Relaxed structures: Im-3m Li(100) on I-42m NiSi3P4(102)

6 cells of Li(100) on 1 of NiSi3P4(102), with [01-1] along [010]; the film is strained by +4.9% and −0.9% in the plane and −2.6% along its normal. The learned potential PET-MAD placed the film on the substrate, for up to three pairs of terminations. DFT then relaxed up to 6 Å on each side of the interface, with the rest of the substrate held and the rest of the film rigid, and the same atoms of each slab alone.

The interface (42 Li, 13 Ni, 52 P and 39 Si atoms), relaxed in r2SCAN+rVV10:
146
Lattice="5.1548 0 0 0 14.6 0 0 0 48" pbc="T T F"
P 1.194 1.849 7.234
P 1.347 5.435 7.818
P 1.139 9.335 7.906
P 1.273 12.862 7.988
Si 0.593 3.485 8.544
Ni 0.561 7.343 8.539
Si 0.567 0.312 8.623
Si 0.396 11.055 9.091
Ni 2.15 1.862 9.538
P 3.755 3.537 9.724
Si 2.522 5.512 9.657
P 3.929 7.311 9.692
Si 2.401 8.995 9.669
P 3.768 0.256 9.753
Si 2.579 12.913 9.783
P 3.577 10.94 9.999
Ni 0.059 11.024 11.463
Si 5.069 0.112 11.599
P 1.27 1.906 11.556
Si 5.077 3.7 11.556
Si 0.009 7.294 11.588
P 1.24 9.179 11.614
P 1.217 12.854 11.622
P 1.344 5.462 11.662
P 3.91 11.01 13.343
Si 2.577 1.87 13.419
P 3.823 3.772 13.404
Ni 2.577 5.52 13.419
P 3.823 7.268 13.434
Si 2.577 9.17 13.419
Si 2.577 12.82 13.419
P 3.91 0.03 13.496
Ni 0 0.04 15.244
Si 0 3.69 15.244
P 1.332 5.53 15.168
Si 0 7.34 15.244
Si 0 10.99 15.244
P 1.245 12.892 15.229
P 1.245 1.788 15.259
P 1.332 9.15 15.321
P 3.91 0.05 16.993
Si 2.577 1.86 17.069
P 3.91 3.67 17.146
Si 2.577 5.51 17.069
P 3.823 7.412 17.054
Ni 2.577 9.16 17.069
P 3.823 10.908 17.084
Si 2.577 12.81 17.069
P 1.332 9.17 18.818
Si 0 0.03 18.894
P 1.245 1.932 18.879
Ni 0 3.68 18.894
P 1.245 5.428 18.909
Si 0 7.33 18.894
Si 0 10.98 18.894
P 1.332 12.79 18.971
P 3.91 3.69 20.643
Si 2.577 1.85 20.719
Si 2.577 5.5 20.719
Si 2.577 9.15 20.719
P 3.823 11.052 20.704
Ni 2.577 12.8 20.719
P 3.823 14.548 20.734
P 3.91 7.31 20.796
Si 0 0.02 22.544
Si 0 3.67 22.544
P 1.245 5.572 22.529
Ni 0 7.32 22.544
Si 0 10.97 22.544
P 1.332 12.81 22.468
P 1.332 1.83 22.621
P 1.245 9.068 22.559
P 3.91 7.33 24.293
P 3.823 0.092 24.354
Ni 2.577 1.84 24.369
P 3.823 3.588 24.384
Si 2.577 5.49 24.369
Si 2.577 9.14 24.369
P 3.91 10.95 24.446
Si 2.577 12.79 24.369
P 1.382 1.812 26.137
Si 0.072 14.57 26.129
Si 0.036 3.634 26.186
Si 5.142 7.31 26.202
P 1.173 9.252 26.171
P 1.267 12.675 26.19
P 1.345 5.462 26.283
Ni 5.051 10.99 26.276
Si 2.705 1.714 28.013
P 3.835 3.678 27.979
P 3.74 7.254 27.984
Si 2.537 9.18 27.974
Ni 2.556 5.433 28.069
P 3.766 11.086 28.066
Si 2.328 13.078 28.14
P 4.126 14.501 28.076
Ni 0.738 14.072 29.512
P 1.065 5.452 29.682
Si 0 3.433 29.871
Si 4.862 7.272 29.923
P 1.222 9.05 29.866
P 1.542 1.664 29.96
Li 2.736 3.942 30.243
Si 4.604 10.647 30.229
Li 1.998 11.558 30.196
Li 3.268 14.066 30.444
Li 2.531 6.66 31.126
P 5.146 12.67 31.159
Li 3.045 9.125 31.526
Li 3.661 1.927 31.599
Li 0.945 0.261 31.823
Li 4.907 5.39 31.883
Li 0.488 8.455 32.204
Li 1.21 3.032 32.386
Li 4.389 11.041 32.857
Li 1.695 12.485 32.928
Li 4.24 13.682 33.488
Li 1.827 5.598 34.033
Li 4.129 3.156 34.18
Li 4.025 7.832 34.206
Li 1.801 0.821 34.337
Li 1.823 10.067 34.299
Li 4.273 0.681 35.841
Li 1.696 3.115 35.841
Li 4.273 5.548 35.841
Li 1.696 7.981 35.841
Li 4.273 10.415 35.841
Li 1.696 12.848 35.841
Li 1.694 0.682 37.484
Li 4.271 3.116 37.484
Li 1.694 5.549 37.484
Li 4.271 7.982 37.484
Li 1.694 10.416 37.484
Li 4.271 12.849 37.484
Li 4.27 0.687 39.102
Li 1.693 3.121 39.102
Li 4.27 5.554 39.102
Li 1.693 7.987 39.102
Li 4.27 10.421 39.102
Li 1.693 12.854 39.102
Li 1.689 0.688 40.903
Li 4.266 3.121 40.903
Li 1.689 5.554 40.903
Li 4.266 7.988 40.903
Li 1.689 10.421 40.903
Li 4.266 12.854 40.903

The slab of I-42m NiSi3P4(102) alone (13 Ni, 52 P and 39 Si atoms), relaxed in r2SCAN+rVV10:
104
Lattice="5.1548 0 0 0 14.6 0 0 0 38.4" pbc="T T F"
P 1.194 1.849 7.537
P 1.347 5.435 8.12
P 1.139 9.335 8.208
P 1.273 12.862 8.29
Si 0.593 3.485 8.846
Ni 0.561 7.343 8.841
Si 0.567 0.312 8.925
Si 0.396 11.055 9.393
Ni 2.15 1.862 9.84
P 3.755 3.537 10.026
Si 2.522 5.512 9.96
P 3.929 7.311 9.994
Si 2.401 8.995 9.971
P 3.768 0.256 10.055
Si 2.579 12.913 10.085
P 3.577 10.94 10.301
Ni 0.059 11.024 11.765
Si 5.069 0.112 11.901
P 1.27 1.906 11.859
Si 5.077 3.7 11.858
Si 0.009 7.294 11.89
P 1.24 9.179 11.916
P 1.217 12.854 11.924
P 1.344 5.462 11.964
P 3.91 11.01 13.645
Si 2.577 1.87 13.721
P 3.823 3.772 13.706
Ni 2.577 5.52 13.721
P 3.823 7.268 13.736
Si 2.577 9.17 13.721
Si 2.577 12.82 13.721
P 3.91 0.03 13.798
Ni 0 0.04 15.546
Si 0 3.69 15.546
P 1.332 5.53 15.47
Si 0 7.34 15.546
Si 0 10.99 15.546
P 1.245 12.892 15.531
P 1.245 1.788 15.561
P 1.332 9.15 15.623
P 3.91 0.05 17.295
Si 2.577 1.86 17.371
P 3.91 3.67 17.448
Si 2.577 5.51 17.371
P 3.823 7.412 17.356
Ni 2.577 9.16 17.371
P 3.823 10.908 17.386
Si 2.577 12.81 17.371
P 1.332 9.17 19.12
Si 0 0.03 19.196
P 1.245 1.932 19.181
Ni 0 3.68 19.196
P 1.245 5.428 19.211
Si 0 7.33 19.196
Si 0 10.98 19.196
P 1.332 12.79 19.273
P 3.91 3.69 20.945
Si 2.577 1.85 21.021
Si 2.577 5.5 21.021
Si 2.577 9.15 21.021
P 3.823 11.052 21.006
Ni 2.577 12.8 21.021
P 3.823 14.548 21.036
P 3.91 7.31 21.098
Si 0 0.02 22.846
Si 0 3.67 22.846
P 1.245 5.572 22.831
Ni 0 7.32 22.846
Si 0 10.97 22.846
P 1.332 12.81 22.77
P 1.332 1.83 22.923
P 1.245 9.068 22.861
P 3.91 7.33 24.595
P 3.823 0.092 24.656
Ni 2.577 1.84 24.671
P 3.823 3.588 24.686
Si 2.577 5.49 24.671
Si 2.577 9.14 24.671
P 3.91 10.95 24.748
Si 2.577 12.79 24.671
P 1.345 1.878 26.436
Si 0 0.044 26.514
Si 5.082 3.655 26.527
Si 5.092 7.245 26.486
P 1.22 9.133 26.481
P 1.255 12.765 26.504
P 1.285 5.44 26.564
Ni 0.04 10.948 26.636
P 3.577 11.033 28.109
P 3.772 7.082 28.332
Si 2.587 9.057 28.314
P 3.946 0.032 28.434
Si 2.515 1.795 28.445
P 3.753 3.806 28.355
Si 2.382 13.007 28.466
Ni 2.147 5.476 28.58
Si 0.366 10.911 29.052
Si 0.597 3.832 29.547
Si 0.564 7.03 29.49
Ni 0.648 14.581 29.509
P 1.278 9.083 30.114
P 1.389 1.89 30.312
P 1.172 12.605 30.251
P 1.275 5.478 30.833

The strained slab of Im-3m Li(100) alone (42 Li atoms), relaxed in r2SCAN+rVV10:
42
Lattice="5.1548 0 0 0 14.6 0 0 0 24" pbc="T T F"
Li 1.782 0.695 6.936
Li 4.359 3.128 6.936
Li 1.782 5.562 6.936
Li 4.359 7.995 6.936
Li 1.782 10.428 6.936
Li 4.359 12.862 6.936
Li 4.363 0.694 8.737
Li 1.785 3.127 8.737
Li 4.363 5.561 8.737
Li 1.785 7.994 8.737
Li 4.363 10.427 8.737
Li 1.785 12.861 8.737
Li 1.787 0.691 10.356
Li 4.365 3.124 10.356
Li 1.787 5.557 10.356
Li 4.365 7.991 10.356
Li 1.787 10.424 10.356
Li 4.365 12.857 10.356
Li 4.366 0.689 12.002
Li 1.789 3.122 12.002
Li 4.366 5.555 12.002
Li 1.789 7.989 12.002
Li 4.366 10.422 12.002
Li 1.789 12.855 12.002
Li 1.787 0.69 13.645
Li 4.365 3.123 13.645
Li 1.787 5.557 13.645
Li 4.365 7.99 13.645
Li 1.787 10.423 13.645
Li 4.365 12.857 13.645
Li 4.363 0.695 15.262
Li 1.786 3.128 15.262
Li 4.363 5.561 15.262
Li 1.786 7.995 15.262
Li 4.363 10.428 15.262
Li 1.786 12.861 15.262
Li 1.782 0.695 17.064
Li 4.359 3.129 17.064
Li 1.782 5.562 17.064
Li 4.359 7.995 17.064
Li 1.782 10.429 17.064
Li 4.359 12.862 17.064
